Relaxed structures from a DFT study of interstitial N next to interstitial N in Si (Fd-3m)

They can include metastable forms, forms that only their symmetry keeps from distorting, and reference structures, such as a clean host or a free molecule. Many lattices were held, and may come from another functional. Learned potentials proposed many of the starting structures, and made any amorphous part.

A supercell with the defect (2 N and 216 Si atoms), relaxed in r2SCAN:
218
Lattice="16.3327 0 0 0 0 16.3327 0 -16.3327 0" pbc="T T T"
Si 6.129 -15.652 0.683
Si 11.553 -15.65 0.694
Si 0.687 -15.648 0.685
Si 3.424 -12.916 0.69
Si 8.836 -12.927 0.686
Si 14.288 -12.914 0.694
Si 0.692 -10.179 0.687
Si 6.126 -10.207 0.682
Si 11.564 -10.197 0.687
Si 3.405 -7.487 0.671
Si 8.846 -7.487 0.683
Si 14.29 -7.49 0.683
Si 0.685 -4.777 0.675
Si 6.126 -4.766 0.672
Si 11.554 -4.786 0.689
Si 8.817 -2.053 0.687
Si 3.415 -2.046 0.675
Si 14.286 -2.049 0.686
Si 4.794 -14.28 2.035
Si 10.196 -14.286 2.047
Si 15.657 -14.283 2.036
Si 12.926 -11.556 2.048
Si 2.057 -11.547 2.033
Si 4.765 -8.845 2.04
Si 15.654 -8.842 2.04
Si 12.919 -6.154 2.035
Si 2.046 -6.135 2.035
Si 7.485 -6.125 2.04
Si 4.775 -3.406 2.036
Si 10.187 -3.416 2.032
Si 15.655 -3.419 2.028
Si 2.058 -0.682 2.028
Si 7.482 -0.681 2.04
Si 12.923 -0.685 2.037
Si 7.485 -11.566 2.05
Si 10.205 -8.845 2.051
Si 3.441 -15.654 3.365
Si 8.834 -15.654 3.399
Si 14.296 -15.657 3.383
Si 0.693 -12.912 3.378
Si 6.139 -12.93 3.421
Si 11.564 -12.925 3.397
Si 3.414 -10.205 3.412
Si 8.85 -10.212 3.411
Si 14.293 -10.195 3.399
Si 0.69 -7.505 3.394
Si 6.128 -7.489 3.402
Si 11.569 -7.5 3.422
Si 3.416 -4.777 3.386
Si 8.844 -4.775 3.412
Si 14.292 -4.802 3.366
Si 0.697 -2.058 3.373
Si 6.144 -2.05 3.394
Si 11.551 -2.055 3.378
Si 2.098 -14.269 4.69
Si 12.933 -14.292 4.732
Si 15.663 -11.551 4.738
Si 15.65 -6.16 4.732
Si 12.909 -3.457 4.691
Si 2.057 -3.417 4.735
Si 4.799 -0.677 4.732
Si 10.191 -0.691 4.738
Si 15.669 -0.695 4.717
Si 7.501 -14.292 4.784
Si 4.775 -11.566 4.775
Si 10.213 -11.574 4.774
Si 12.932 -8.86 4.784
Si 2.048 -8.85 4.771
Si 7.489 -8.849 4.766
Si 4.769 -6.129 4.763
Si 10.206 -6.134 4.775
Si 7.49 -3.408 4.771
Si 0.765 -15.651 6.001
Si 14.291 -2.124 6.002
Si 6.127 -15.653 6.131
Si 11.558 -15.66 6.07
Si 3.405 -12.93 6.124
Si 8.877 -12.944 6.149
Si 14.299 -12.919 6.07
Si 0.682 -10.212 6.129
Si 6.141 -10.213 6.136
Si 11.583 -10.238 6.149
Si 3.413 -7.49 6.131
Si 8.852 -7.502 6.136
Si 14.292 -7.488 6.132
Si 0.7 -4.819 6.062
Si 6.129 -4.774 6.13
Si 11.569 -4.766 6.125
Si 3.458 -2.061 6.062
Si 8.851 -2.043 6.13
Si 15.745 -14.266 7.316
Si 12.906 -0.772 7.316
Si 15.651 -3.48 7.371
Si 2.121 -0.678 7.371
Si 4.759 -14.291 7.491
Si 10.251 -14.317 7.502
Si 2.033 -11.582 7.495
Si 7.505 -11.579 7.495
Si 12.956 -11.611 7.502
Si 4.771 -8.853 7.489
Si 10.219 -8.864 7.495
Si 15.653 -8.85 7.491
Si 2.044 -6.127 7.481
Si 7.492 -6.131 7.489
Si 12.932 -6.119 7.492
Si 4.766 -3.404 7.48
Si 10.222 -3.393 7.496
Si 7.489 -0.681 7.49
Si 14.641 -16 8.381
Si 0.625 -1.984 8.586
Si 3.387 -15.664 8.838
Si 0.658 -12.96 8.842
Si 6.126 -12.931 8.849
Si 3.4 -10.212 8.846
Si 0.68 -7.483 8.847
Si 11.57 -7.487 8.849
Si 8.85 -4.762 8.846
Si 3.341 -4.702 8.843
Si 14.303 -4.747 8.838
Si 6.121 -2.042 8.847
Si 11.598 -2.019 8.843
Si 8.855 -15.655 8.851
Si 11.688 -13.049 8.894
Si 8.881 -10.242 8.863
Si 14.294 -10.217 8.852
Si 6.116 -7.478 8.85
N 15.785 -0.812 9.078
N 14.158 -15.522 9.976
Si 2.012 -14.314 10.212
Si 7.489 -14.291 10.208
Si 4.76 -11.571 10.209
Si 10.27 -11.631 10.211
Si 15.64 -11.585 10.216
Si 7.494 -8.855 10.204
Si 2.041 -8.845 10.206
Si 12.931 -8.85 10.208
Si 4.73 -6.091 10.192
Si 10.211 -6.121 10.209
Si 15.65 -6.116 10.203
Si 7.485 -3.402 10.206
Si 12.953 -3.372 10.213
Si 1.922 -3.283 10.16
Si 4.756 -0.678 10.203
Si 10.223 -0.668 10.217
Si 12.986 -14.349 10.467
Si 15.302 -0.334 10.673
Si 6.121 -15.652 11.564
Si 3.388 -12.94 11.559
Si 8.844 -12.928 11.575
Si 0.679 -10.214 11.563
Si 6.118 -10.201 11.566
Si 11.567 -10.206 11.574
Si 3.392 -7.468 11.56
Si 8.84 -7.48 11.566
Si 14.29 -7.482 11.564
Si 6.106 -4.753 11.56
Si 11.578 -4.75 11.56
Si 0.655 -4.721 11.553
Si 3.359 -2.015 11.553
Si 8.852 -2.041 11.564
Si 11.489 -15.654 11.684
Si 0.705 -15.561 11.738
Si 14.291 -12.853 11.684
Si 14.198 -2.066 11.739
Si 4.76 -14.29 12.925
Si 2.042 -11.567 12.93
Si 7.482 -11.558 12.925
Si 4.759 -8.831 12.919
Si 10.197 -8.842 12.924
Si 15.651 -8.844 12.923
Si 2.028 -6.094 12.906
Si 7.47 -6.119 12.919
Si 12.929 -6.121 12.925
Si 4.733 -3.388 12.906
Si 10.206 -3.402 12.931
Si 7.484 -0.679 12.924
Si 10.152 -14.272 12.993
Si 12.91 -11.513 12.993
Si 15.644 -3.413 12.985
Si 2.053 -0.673 12.985
Si 15.651 -14.208 13.052
Si 12.846 -0.681 13.053
Si 8.811 -15.655 14.323
Si 3.42 -15.642 14.317
Si 14.275 -15.638 14.338
Si 6.121 -12.925 14.284
Si 11.553 -12.915 14.32
Si 3.405 -10.198 14.28
Si 8.842 -10.203 14.292
Si 14.293 -10.173 14.323
Si 0.679 -7.472 14.27
Si 6.122 -7.483 14.288
Si 11.563 -7.483 14.283
Si 3.397 -4.758 14.281
Si 8.836 -4.767 14.28
Si 14.28 -4.782 14.317
Si 0.678 -2.04 14.323
Si 6.11 -2.04 14.27
Si 0.701 -12.876 14.363
Si 11.513 -2.063 14.365
Si 4.767 -11.558 15.643
Si 2.042 -8.832 15.633
Si 4.761 -6.121 15.644
Si 10.197 -6.128 15.643
Si 7.472 -3.402 15.633
Si 2.059 -14.278 15.677
Si 7.466 -14.282 15.661
Si 12.914 -14.274 15.682
Si 10.195 -11.556 15.669
Si 15.651 -11.53 15.688
Si 7.483 -8.843 15.653
Si 12.921 -8.827 15.662
Si 15.65 -6.137 15.656
Si 2.047 -3.408 15.658
Si 12.918 -3.42 15.677
Si 4.777 -0.678 15.656
Si 10.17 -0.679 15.69
Si 15.648 -0.676 15.672
